Relaxed point defects in Sc7Ir8Cu15O30 (C2/m)

Each is one defect in a periodic cell, named by the atoms that it adds and removes. Nearby atoms may have rearranged, and its site needn't be the most stable one. Unless it was free, the lattice is the bulk crystal's, which may come from another functional.

Ir in place of one O atom (Cu30Ir17O59Sc14, charge -2, atomic moments summing to 0.9 μB), loosely relaxed in r2SCAN:
120
Lattice="0 9.4576 0 8.5267 4.7288 0.2219 2.9247 0 -18.0379" pbc="T T T"
Sc 2.921 0.015 -17.924
O 9.399 8.087 -17.599
O 9.402 10.921 -17.553
O 9.403 4.745 -17.457
Cu 6.326 3.107 -17.128
Cu 6.338 6.367 -17.125
Cu 6.218 9.458 -17.093
O 3.11 1.702 -16.747
O 3.004 4.739 -16.697
O 3.094 7.787 -16.738
Ir 9.548 6.355 -16.139
Ir 9.532 12.592 -16.139
Sc 9.459 9.46 -16.013
O 7.509 3.149 -15.712
O 7.522 6.32 -15.707
O 7.378 9.466 -15.675
Cu 4.265 4.748 -15.33
Cu 4.137 1.59 -15.239
Cu 4.132 7.851 -15.231
O 9.504 7.854 -14.688
O 9.501 11.087 -14.703
Ir 10.528 4.698 -14.375
Sc 7.845 4.727 -14.291
Ir 7.462 7.885 -14.332
Ir 7.46 11.045 -14.329
O 5.494 4.725 -13.941
O 5.418 7.861 -13.918
O 5.406 11.042 -13.92
Cu 10.665 7.165 -13.331
Cu 10.678 11.776 -13.318
O 7.482 9.465 -12.951
O 7.405 3.095 -12.916
O 7.424 6.363 -12.935
Ir 5.405 3.146 -12.57
Ir 5.419 6.299 -12.569
Sc 5.394 9.451 -12.556
O 3.34 2.99 -12.187
O 3.358 6.423 -12.174
Cu 10.021 4.684 -12.126
O 3.429 9.475 -11.889
Cu 8.693 9.463 -11.566
Cu 8.597 6.497 -11.517
Cu 8.587 12.367 -11.506
O 5.556 4.721 -11.234
O 5.424 7.818 -11.127
O 5.428 11.091 -11.12
Sc 3.486 4.71 -10.997
Ir 3.425 1.614 -10.652
Ir 3.42 7.839 -10.671
O 9.947 9.447 -10.221
O 9.837 6.279 -10.142
O 9.835 12.608 -10.132
Cu 6.686 4.718 -9.796
Cu 6.663 7.747 -9.778
Cu 6.682 11.154 -9.782
O 3.521 3.292 -9.386
O 3.531 6.168 -9.407
O 3.49 9.45 -9.319
Sc 1.477 3.148 -9.047
Sc 1.488 6.286 -9.042
Sc 9.956 4.717 -8.744
O 7.881 4.725 -8.407
O 7.896 7.899 -8.428
O 7.907 11.004 -8.424
Cu 4.81 3.157 -8.11
Cu 4.809 6.328 -8.116
Cu 4.652 9.447 -7.945
O 1.547 1.591 -7.618
O 1.425 4.716 -7.626
O 1.554 7.847 -7.617
Ir 8.017 6.314 -7.079
Ir 8.022 12.594 -7.079
Sc 7.907 9.451 -7.002
O 5.989 3.106 -6.702
O 5.984 6.357 -6.702
O 5.859 9.457 -6.597
Cu 2.718 1.601 -6.228
Cu 2.623 4.708 -6.236
Cu 2.737 7.871 -6.239
O 8.085 4.726 -5.741
O 8.044 7.813 -5.656
O 8.04 11.092 -5.658
Sc 5.994 4.731 -5.335
Ir 6.006 7.884 -5.283
Ir 6.004 11.035 -5.286
O 3.928 4.721 -4.937
O 3.973 7.888 -4.898
O 3.968 11.036 -4.899
Cu 0.77 2.975 -4.547
Cu 0.749 6.468 -4.535
Cu 9.229 4.722 -4.292
O 6.067 3.145 -3.936
O 6.063 6.312 -3.937
O 6.071 9.46 -3.925
Ir 4.021 3.155 -3.558
Ir 4.017 6.3 -3.567
Sc 3.981 9.464 -3.467
O 1.992 3.093 -3.192
O 1.988 6.363 -3.195
O 1.893 9.455 -3.104
Cu 7.403 9.462 -2.655
Cu 7.303 6.286 -2.587
Cu 7.31 12.627 -2.585
O 4.193 4.732 -2.249
O 4.007 7.812 -2.168
O 4.017 11.1 -2.155
Ir 1.982 1.586 -1.759
Sc 2.153 4.73 -1.824
Ir 1.978 7.87 -1.76
O 8.624 9.473 -1.29
O 8.468 6.261 -1.191
O 8.466 12.668 -1.182
Cu 5.305 4.744 -0.799
Cu 5.192 7.867 -0.786
Cu 5.201 11.058 -0.769
O 2.122 3.176 -0.417
O 2.132 6.286 -0.411
O 2.069 9.456 -0.428
Sc 8.504 7.905 0.127
Sc 8.527 11.029 0.134

Ir in place of one Cu atom (Cu29Ir17O60Sc14, charge +2), loosely relaxed in r2SCAN:
120
Lattice="0 9.4576 0 8.5267 4.7288 0.2219 2.9247 0 -18.0379" pbc="T T T"
Sc 11.427 4.73 -17.741
O 9.34 11.057 -17.45
O 9.341 4.73 -17.36
O 9.332 7.86 -17.448
Cu 6.091 3.206 -16.97
Cu 6.127 6.252 -16.983
Cu 6.157 9.438 -17.044
O 2.85 4.725 -16.756
O 2.99 1.637 -16.638
O 2.981 7.821 -16.633
Ir 9.485 6.327 -16.063
Sc 9.307 9.464 -16.076
Ir 9.476 12.59 -16.061
O 7.42 3.125 -15.67
O 7.436 6.329 -15.667
O 7.279 9.452 -15.608
Cu 4.224 2.011 -15.308
Ir 4.181 4.725 -15.306
Cu 4.215 7.43 -15.31
O 9.579 4.731 -14.712
O 9.512 7.871 -14.687
O 9.52 11.049 -14.686
Sc 7.545 4.724 -14.303
Ir 7.474 7.876 -14.287
Ir 7.474 11.036 -14.292
O 5.439 7.788 -13.941
O 5.445 11.111 -13.94
Cu 2.355 3.234 -13.663
O 5.321 4.713 -13.746
Cu 2.359 6.25 -13.655
Cu 10.703 4.734 -13.264
O 7.543 3.118 -12.912
O 7.542 6.335 -12.91
O 7.598 9.459 -12.945
Sc 5.501 9.442 -12.58
Ir 5.518 3.145 -12.504
Ir 5.517 6.293 -12.511
O 3.49 3.136 -12.195
O 3.493 6.328 -12.188
O 3.418 9.462 -12.142
Cu 8.778 6.322 -11.566
Cu 8.886 9.453 -11.619
Cu 8.766 12.579 -11.558
O 5.616 4.72 -11.172
O 5.515 7.856 -11.162
O 5.528 11.031 -11.165
Ir 3.471 1.59 -10.798
Sc 3.548 4.73 -10.776
Ir 3.464 7.875 -10.794
O 9.96 6.318 -10.188
O 10.024 9.459 -10.177
O 9.95 12.605 -10.183
Cu 6.777 4.73 -9.772
Cu 6.644 7.799 -9.712
Cu 6.653 11.102 -9.716
O 3.56 9.465 -9.482
O 3.546 3.14 -9.403
O 3.549 6.321 -9.406
Sc 1.46 6.313 -8.988
Sc 1.495 9.459 -9.018
Sc 9.981 7.877 -8.766
O 7.963 4.735 -8.395
O 7.909 7.908 -8.406
O 7.915 11.016 -8.405
Cu 4.831 3.001 -8.114
Cu 4.833 6.462 -8.116
Cu 4.714 9.444 -8.056
O 1.561 1.566 -7.626
O 1.435 4.73 -7.606
O 1.562 7.898 -7.625
Ir 8.03 6.32 -7.058
Ir 8.03 12.607 -7.06
Sc 7.884 9.46 -6.956
O 5.991 3.092 -6.7
O 5.991 6.372 -6.696
O 5.824 9.458 -6.596
Cu 2.705 1.594 -6.212
Cu 2.606 4.721 -6.192
Cu 2.713 7.874 -6.218
O 8.09 4.734 -5.717
O 8.01 7.815 -5.629
O 8.005 11.112 -5.635
Sc 5.988 4.731 -5.352
Ir 5.973 7.883 -5.272
Ir 5.969 11.039 -5.275
O 3.911 4.726 -4.892
O 3.937 7.874 -4.868
O 3.933 11.039 -4.864
Cu 9.243 4.728 -4.266
Cu 9.231 7.698 -4.274
Cu 9.223 11.214 -4.275
O 6.01 3.152 -3.929
O 6.008 6.31 -3.928
O 6.042 9.463 -3.913
Ir 3.979 3.15 -3.521
Ir 3.975 6.303 -3.525
Sc 3.98 9.454 -3.457
O 1.935 6.386 -3.153
O 1.939 3.059 -3.149
O 1.88 9.45 -3.044
Cu 7.38 9.474 -2.661
Cu 7.241 6.281 -2.58
Cu 7.24 12.629 -2.578
O 4.151 4.732 -2.197
O 3.955 7.811 -2.095
O 3.961 11.095 -2.094
Sc 2.098 4.723 -1.858
Ir 1.934 1.576 -1.712
Ir 1.931 7.867 -1.712
O 8.397 6.234 -1.168
O 8.526 9.462 -1.24
O 8.395 12.679 -1.166
Cu 5.291 4.75 -0.769
Cu 5.114 7.708 -0.685
Cu 5.123 11.186 -0.688
O 2.034 3.192 -0.387
O 2.05 6.255 -0.382
O 2.03 9.449 -0.369
Sc 8.481 7.863 0.104
Sc 8.498 11.054 0.108

Ir in place of one Cu atom (Cu29Ir17O60Sc14, charge +1, atomic moments summing to 1 μB), loosely relaxed in r2SCAN:
120
Lattice="0 9.4576 0 8.5267 4.7288 0.2219 2.9247 0 -18.0379" pbc="T T T"
Sc 11.431 4.73 -17.748
O 9.328 7.865 -17.454
O 9.334 11.05 -17.451
O 9.356 4.73 -17.375
Cu 6.12 3.172 -16.98
Cu 6.144 6.266 -16.984
Cu 6.147 9.441 -17.038
O 2.831 4.727 -16.761
O 3.01 1.639 -16.647
O 3.001 7.821 -16.638
Ir 9.498 6.326 -16.07
Sc 9.305 9.457 -16.068
Ir 9.489 12.59 -16.068
O 7.442 3.122 -15.678
O 7.456 6.334 -15.674
O 7.275 9.453 -15.611
Cu 4.238 2.006 -15.311
Ir 4.163 4.725 -15.296
Cu 4.232 7.447 -15.308
O 9.607 4.731 -14.728
O 9.515 7.861 -14.686
O 9.522 11.053 -14.689
Sc 7.559 4.726 -14.3
Ir 7.474 7.877 -14.291
Ir 7.477 11.038 -14.296
O 5.441 7.808 -13.934
O 5.446 11.102 -13.939
O 5.439 4.729 -13.81
Cu 2.351 3.189 -13.65
Cu 2.355 6.277 -13.651
Cu 2.192 9.456 -13.492
O 7.566 3.119 -12.925
O 7.564 6.332 -12.924
O 7.582 9.46 -12.941
Sc 5.49 9.453 -12.557
Ir 5.529 3.148 -12.516
Ir 5.53 6.305 -12.509
O 3.495 3.114 -12.191
O 3.493 6.34 -12.188
O 3.405 9.457 -12.124
Cu 8.776 6.351 -11.565
Cu 8.867 9.446 -11.612
Cu 8.776 12.558 -11.567
O 5.634 4.724 -11.183
O 5.493 7.87 -11.145
O 5.496 11.042 -11.149
Ir 3.456 1.586 -10.78
Sc 3.57 4.727 -10.805
Ir 3.453 7.869 -10.78
O 9.935 6.314 -10.176
O 10.031 9.457 -10.19
O 9.933 12.603 -10.175
Cu 6.778 4.729 -9.774
Cu 6.63 7.809 -9.702
Cu 6.637 11.118 -9.709
O 3.543 9.456 -9.457
O 3.545 3.149 -9.404
O 3.551 6.303 -9.406
Sc 1.459 3.152 -8.997
Sc 1.465 6.307 -8.998
Sc 1.487 9.458 -9.015
O 7.956 4.733 -8.392
O 7.909 7.91 -8.406
O 7.915 11.015 -8.41
Cu 4.827 3.006 -8.113
Cu 4.832 6.437 -8.113
Cu 4.701 9.444 -8.04
O 1.558 1.571 -7.628
O 1.436 4.729 -7.61
O 1.558 7.889 -7.627
Ir 8.028 6.32 -7.059
Ir 8.027 12.604 -7.06
Sc 7.888 9.463 -6.958
O 5.988 3.094 -6.698
O 5.99 6.369 -6.692
O 5.83 9.458 -6.6
Cu 2.696 1.604 -6.21
Cu 2.611 4.715 -6.201
Cu 2.705 7.873 -6.217
O 8.084 4.732 -5.718
O 8.007 7.817 -5.632
O 8.005 11.108 -5.632
Sc 5.985 4.729 -5.351
Ir 5.968 7.885 -5.272
Ir 5.967 11.037 -5.276
O 3.911 4.723 -4.892
O 3.931 7.874 -4.867
O 3.929 11.044 -4.865
Cu 9.217 4.728 -4.253
Cu 9.225 7.69 -4.276
Cu 9.215 11.223 -4.267
O 6.003 3.15 -3.926
O 6.005 6.309 -3.928
O 6.03 9.465 -3.91
Ir 3.972 3.151 -3.516
Ir 3.973 6.302 -3.525
Sc 3.967 9.457 -3.463
O 1.933 6.387 -3.152
O 1.931 3.06 -3.149
O 1.869 9.451 -3.041
Cu 7.362 9.481 -2.651
Cu 7.237 6.288 -2.577
Cu 7.235 12.623 -2.575
O 4.149 4.732 -2.194
O 3.954 7.815 -2.1
O 3.958 11.092 -2.095
Sc 2.097 4.725 -1.856
Ir 1.931 1.579 -1.709
Ir 1.927 7.865 -1.71
O 8.392 6.241 -1.165
O 8.53 9.462 -1.245
O 8.391 12.671 -1.163
Cu 5.301 4.747 -0.777
Cu 5.112 7.713 -0.69
Cu 5.117 11.182 -0.687
O 2.042 3.195 -0.382
O 2.052 6.253 -0.376
O 2.03 9.449 -0.369
Sc 8.482 7.87 0.11
Sc 8.492 11.048 0.116
